Relaxed structures: Fm-3m KBr(100) on P-4m2 Si3Ge(112) [diamond structure (110)]

6 cells of KBr(100) on 3 of Si3Ge(112), with [011] along [20-1]; the film is strained by +2.5% and −3.4% in the plane and +0.3% along its normal. The learned potential PET-MAD placed the film on the substrate, for up to three pairs of terminations. DFT then relaxed up to 6 Å on each side of the interface, with the rest of the substrate held and the rest of the film rigid, and the same atoms of each slab alone.

The interface (36 Br, 36 Ge, 12 H, 36 K and 108 Si atoms), relaxed in r2SCAN+rVV10:
228
Lattice="5.4703 7.7543 0 -10.9406 7.7543 0 0 0 56" pbc="T T F"
H -7.316 5.804 6.742
H -1.846 5.804 6.742
H 3.625 5.804 6.742
H -1.89 1.839 6.773
H -4.942 3.796 6.758
H 0.528 3.796 6.758
H -10.456 7.722 6.785
H -4.986 7.722 6.785
H 0.485 7.722 6.785
H -7.36 9.593 6.773
H -1.89 9.593 6.773
H -4.942 11.55 6.758
Si -4.063 3.798 7.966
Si 1.407 3.798 7.966
Ge -2.754 5.775 7.983
Ge 2.717 5.775 7.983
Si -9.588 7.719 8.002
Si -4.117 7.719 8.002
Si 1.353 7.719 8.002
Si -8.218 9.62 7.999
Si -2.747 9.62 7.999
Si 2.723 9.62 7.999
Si -4.063 11.552 7.966
Ge -2.754 13.53 7.983
Si -1.355 1.853 9.886
Ge 0.006 3.818 9.895
Si -6.844 5.774 9.921
Si -1.374 5.774 9.921
Si -5.474 7.686 9.914
Si -0.004 7.686 9.914
Si -6.826 9.607 9.886
Si -1.355 9.607 9.886
Ge -5.465 11.573 9.895
Ge 0.006 11.573 9.895
Si -6.844 13.529 9.921
Si -5.474 15.441 9.914
Si -2.733 5.747 11.842
Si 2.737 5.747 11.842
Si -9.567 7.663 11.819
Si -4.097 7.663 11.819
Si 1.374 7.663 11.819
Ge -8.206 9.629 11.838
Ge -2.736 9.629 11.838
Ge 2.735 9.629 11.838
Si -2.733 13.502 11.842
Si -4.105 3.836 11.861
Si 1.366 3.836 11.861
Si -4.105 11.59 11.861
Si -1.368 1.885 13.794
Si 0 3.805 13.775
Si -6.838 5.724 13.755
Si -1.368 5.724 13.755
Ge -5.47 7.682 13.775
Ge 0 7.682 13.775
Si -6.838 9.64 13.794
Si -1.368 9.64 13.794
Si -5.47 11.559 13.775
Si 0 11.559 13.775
Si -6.838 13.478 13.755
Ge -5.47 15.436 13.775
Si -4.103 3.794 15.694
Si 1.368 3.794 15.694
Ge -2.735 5.752 15.713
Ge 2.735 5.752 15.713
Si -9.573 7.71 15.732
Si -4.103 7.71 15.732
Si 1.368 7.71 15.732
Si -8.205 9.629 15.713
Si -2.735 9.629 15.713
Si 2.735 9.629 15.713
Si -4.103 11.549 15.694
Ge -2.735 13.507 15.713
Si -1.368 1.865 17.633
Si -6.838 9.619 17.633
Si -1.368 9.619 17.633
Ge 0 3.823 17.652
Si -6.838 5.781 17.671
Si -1.368 5.781 17.671
Si -5.47 7.7 17.652
Si 0 7.7 17.652
Ge -5.47 11.577 17.652
Ge 0 11.577 17.652
Si -6.838 13.535 17.671
Si -5.47 15.454 17.652
Si -4.103 3.851 19.61
Si 1.368 3.851 19.61
Si -2.735 5.77 19.59
Si 2.735 5.77 19.59
Si -9.573 7.69 19.571
Si -4.103 7.69 19.571
Si 1.368 7.69 19.571
Ge -8.205 9.648 19.59
Ge -2.735 9.648 19.59
Ge 2.735 9.648 19.59
Si -4.103 11.605 19.61
Si -2.735 13.525 19.59
Si -1.368 1.922 21.548
Si 0 3.841 21.529
Si -6.838 5.76 21.51
Si -1.368 5.76 21.51
Ge -5.47 7.718 21.529
Ge 0 7.718 21.529
Si -6.838 9.676 21.548
Si -1.368 9.676 21.548
Si -5.47 11.595 21.529
Si 0 11.595 21.529
Si -6.838 13.514 21.51
Ge -5.47 15.472 21.529
Si -4.103 3.831 23.448
Si 1.368 3.831 23.448
Si -4.103 11.585 23.448
Ge -2.735 5.788 23.468
Ge 2.735 5.789 23.468
Si -9.573 7.746 23.487
Si -4.103 7.746 23.487
Si 1.368 7.746 23.487
Si -8.205 9.666 23.468
Si -2.735 9.666 23.468
Si 2.735 9.666 23.468
Ge -2.735 13.543 23.468
Si -1.367 1.895 25.392
Ge 0.029 3.845 25.444
Si -6.831 5.81 25.427
Si -1.367 5.801 25.436
Si -5.478 7.737 25.406
Si -0.017 7.726 25.403
Si -6.834 9.658 25.387
Si -1.363 9.654 25.379
Ge -5.435 11.605 25.449
Ge 0.027 11.604 25.439
Si -6.83 13.559 25.426
Si -5.479 15.482 25.41
Si -2.815 5.833 27.328
Si 2.691 5.839 27.331
Ge 2.668 9.63 27.342
Si -4.109 3.88 27.445
Si 1.426 3.871 27.425
Si -8.227 5.837 27.351
Si -9.677 7.699 27.386
Si -4.215 7.73 27.39
Si 1.25 7.696 27.381
Ge -8.235 9.609 27.359
Ge -2.748 9.631 27.353
Si -4.05 11.634 27.434
Si -0.96 1.802 28.794
Si -6.411 5.847 28.799
Si -1.018 5.888 28.777
Si -6.382 9.582 28.804
Si -0.93 9.65 28.849
Si -6.447 13.576 28.787
Si -0.012 3.86 29.275
Si -5.376 11.595 29.377
Si -5.344 3.882 29.461
Ge 0.256 7.729 29.647
Ge -10.695 7.685 29.665
Ge -5.181 7.711 29.697
K -2.185 2.736 32.745
Br 1.062 3.366 32.742
Br -2.548 5.968 32.662
K -3.091 9.199 32.739
K -5.738 5.318 32.815
Br 3.786 7.26 32.783
K -6.663 11.803 32.825
Br -3.449 12.448 32.77
K 0.623 6.594 32.892
K -9.424 7.893 32.893
Br -6.285 8.576 32.885
Br 0.097 9.819 32.893
Br -2.152 2.757 36.046
K -2.605 5.984 36.025
K 1.039 3.386 36.057
Br -5.788 5.341 36.085
Br 0.584 6.614 36.115
K 3.77 7.283 36.075
Br -9.451 7.913 36.117
K -6.257 8.57 36.114
Br -3.072 9.202 36.056
K 0.118 9.856 36.104
Br -6.711 11.807 36.081
K -3.506 12.432 36.051
K -2.154 2.75 39.351
Br 1.037 3.396 39.351
K -5.801 5.335 39.351
Br -2.61 5.981 39.351
K 0.582 6.627 39.351
Br 3.772 7.273 39.351
K -9.447 7.92 39.351
Br -6.256 8.566 39.351
K -3.065 9.212 39.351
Br 0.126 9.858 39.351
K -6.712 11.797 39.351
Br -3.521 12.443 39.351
Br -2.154 2.75 42.633
K 1.037 3.396 42.633
Br -5.801 5.335 42.633
K -2.61 5.981 42.633
Br 0.582 6.627 42.633
K 3.772 7.273 42.633
Br -9.447 7.92 42.633
K -6.256 8.566 42.633
Br -3.065 9.212 42.633
K 0.126 9.858 42.633
Br -6.712 11.797 42.633
K -3.521 12.443 42.633
K -2.142 2.758 45.92
Br 1.033 3.395 45.911
K -5.789 5.343 45.92
Br -2.614 5.98 45.911
K 0.593 6.635 45.92
Br 3.768 7.272 45.911
K -9.436 7.928 45.92
Br -6.261 8.565 45.911
K -3.054 9.22 45.92
Br 0.121 9.857 45.911
K -6.701 11.805 45.92
Br -3.526 12.442 45.911
Br -2.153 2.748 49.197
K 1.038 3.396 49.18
Br -5.8 5.333 49.197
K -2.609 5.981 49.18
Br 0.582 6.625 49.197
K 3.773 7.273 49.18
Br -9.447 7.918 49.197
K -6.255 8.565 49.18
Br -3.065 9.21 49.197
K 0.126 9.858 49.18
Br -6.712 11.795 49.197
K -3.52 12.443 49.18

The strained slab of Fm-3m KBr(100) alone (36 Br and 36 K atoms), relaxed in r2SCAN+rVV10:
72
Lattice="5.4703 7.7543 0 -10.9406 7.7543 0 0 0 30.24" pbc="T T F"
K -2.168 2.76 6.936
Br 1.02 3.412 6.922
Br -2.624 5.992 6.916
K 0.565 6.637 6.949
Br 3.757 7.293 6.915
Br -6.274 8.583 6.922
Br 0.113 9.869 6.916
K -6.728 11.813 6.95
Br -3.538 12.453 6.93
K -5.813 5.342 6.954
K -9.466 7.928 6.966
K -3.079 9.219 6.952
Br -2.166 2.765 10.206
K 1.026 3.414 10.197
Br -5.806 5.357 10.207
K -2.617 5.994 10.196
Br 0.572 6.647 10.206
K 3.767 7.286 10.197
Br -9.454 7.937 10.209
K -6.262 8.584 10.196
Br -3.073 9.227 10.21
K 0.114 9.876 10.195
Br -6.722 11.816 10.208
K -3.522 12.459 10.199
K -2.164 2.758 13.479
Br 1.027 3.404 13.479
K -5.811 5.342 13.479
Br -2.62 5.989 13.479
K 0.571 6.635 13.479
Br 3.762 7.281 13.479
K -9.457 7.927 13.479
Br -6.267 8.573 13.479
K -3.075 9.22 13.479
Br 0.115 9.866 13.479
K -6.722 11.804 13.479
Br -3.531 12.451 13.479
Br -2.164 2.758 16.761
K 1.027 3.404 16.761
Br -5.811 5.342 16.761
K -2.62 5.989 16.761
Br 0.571 6.635 16.761
K 3.762 7.281 16.761
Br -9.457 7.927 16.761
K -6.267 8.573 16.761
Br -3.075 9.22 16.761
K 0.115 9.866 16.761
Br -6.722 11.804 16.761
K -3.531 12.451 16.761
K -2.152 2.766 20.047
Br 1.023 3.403 20.038
K -5.799 5.351 20.047
Br -2.624 5.988 20.038
K 0.583 6.643 20.047
Br 3.758 7.28 20.038
K -9.446 7.935 20.047
Br -6.271 8.572 20.038
K -3.064 9.228 20.047
Br 0.111 9.865 20.038
K -6.711 11.812 20.047
Br -3.536 12.45 20.038
Br -2.164 2.756 23.325
K 1.028 3.404 23.308
Br -5.811 5.341 23.325
K -2.619 5.988 23.308
Br 0.572 6.633 23.325
K 3.763 7.281 23.308
Br -9.457 7.925 23.325
K -6.266 8.573 23.308
Br -3.075 9.218 23.325
K 0.116 9.865 23.308
Br -6.722 11.803 23.325
K -3.531 12.45 23.308
